Relaxed crystal structures

LaEuO3 (Pnma), relaxed in r2SCAN:
{"group": "Pnma", "cell": {"a": 6.131, "b": 8.77, "c": 5.94}, "sites": [["La", "4c", 0.0492, 0.25, 0.4807], ["Eu", "4a", 0, 0, 0], ["O", "4c", 0.4261, 0.25, 0.6413], ["O", "8d", 0.1961, 0.5775, 0.6972]]}

EuAcO3 (Pnma), relaxed in r2SCAN:
{"group": "Pnma", "cell": {"a": 6.247, "b": 8.807, "c": 6.079}, "sites": [["Ac", "4c", 0.0488, 0.25, 0.4827], ["Eu", "4a", 0, 0, 0], ["O", "4c", 0.4392, 0.25, 0.6258], ["O", "8d", 0.2007, 0.5698, 0.702]]}

EuBO3 (P212121), relaxed in r2SCAN:
{"group": "P2_12_12_1", "cell": {"a": 4.136, "b": 4.73, "c": 10.993}, "sites": [["Eu", "4a", 0.2421, 0.6774, 0.3648], ["B", "4a", 0.6721, 0.1957, 0.4312], ["O", "4a", 0.8163, 0.2963, 0.5483], ["O", "4a", 0.7494, 0.8955, 0.4154], ["O", "4a", 0.7458, 0.3698, 0.3259]]}

EuBO3 (P21), relaxed in r2SCAN:
{"group": "P2_1", "cell": {"a": 6.101, "b": 4.139, "c": 4.734, "beta": 111.99}, "sites": [["Eu", "2a", 0.2616, 0.83, 0.5548], ["B", "2a", 0.8652, 0.7605, 0.9904], ["O", "2a", 0.095, 0.9046, 0.0031], ["O", "2a", 0.8358, 0.8353, 0.2757], ["O", "2a", 0.6627, 0.8369, 0.718]]}

EuBO3 (Pnma), relaxed in r2SCAN:
{"group": "Pnma", "cell": {"a": 5.686, "b": 5.025, "c": 7.907}, "sites": [["Eu", "4c", 0.7605, 0.25, 0.4146], ["B", "4c", 0.9169, 0.25, 0.7646], ["O", "4c", 0.9037, 0.25, 0.9355], ["O", "8d", 0.9105, 0.4845, 0.6757]]}

EuScO3 (R-3), relaxed in r2SCAN:
{"group": "R-3", "cell": {"a": 5.608, "c": 14.837}, "sites": [["Eu", "6c", 0, 0, 0.3658], ["Sc", "6c", 0, 0, 0.1491], ["O", "18f", 0.3085, 0.0297, 0.2461]]}

EuScO3 (R3c), relaxed in r2SCAN:
{"group": "R3c", "cell": {"a": 5.647, "c": 14.212}, "sites": [["Eu", "6a", 0, 0, 0.28], ["Sc", "6a", 0, 0, 0.0048], ["O", "18b", 0.0695, 0.352, 0.0727]]}

EuGaO3 (Pnma), relaxed in r2SCAN:
{"group": "Pnma", "cell": {"a": 5.478, "b": 7.657, "c": 5.377}, "sites": [["Eu", "4c", 0.0454, 0.25, 0.4936], ["Ga", "4a", 0, 0, 0], ["O", "4c", 0.4782, 0.25, 0.5825], ["O", "8d", 0.1974, 0.5415, 0.6982]]}
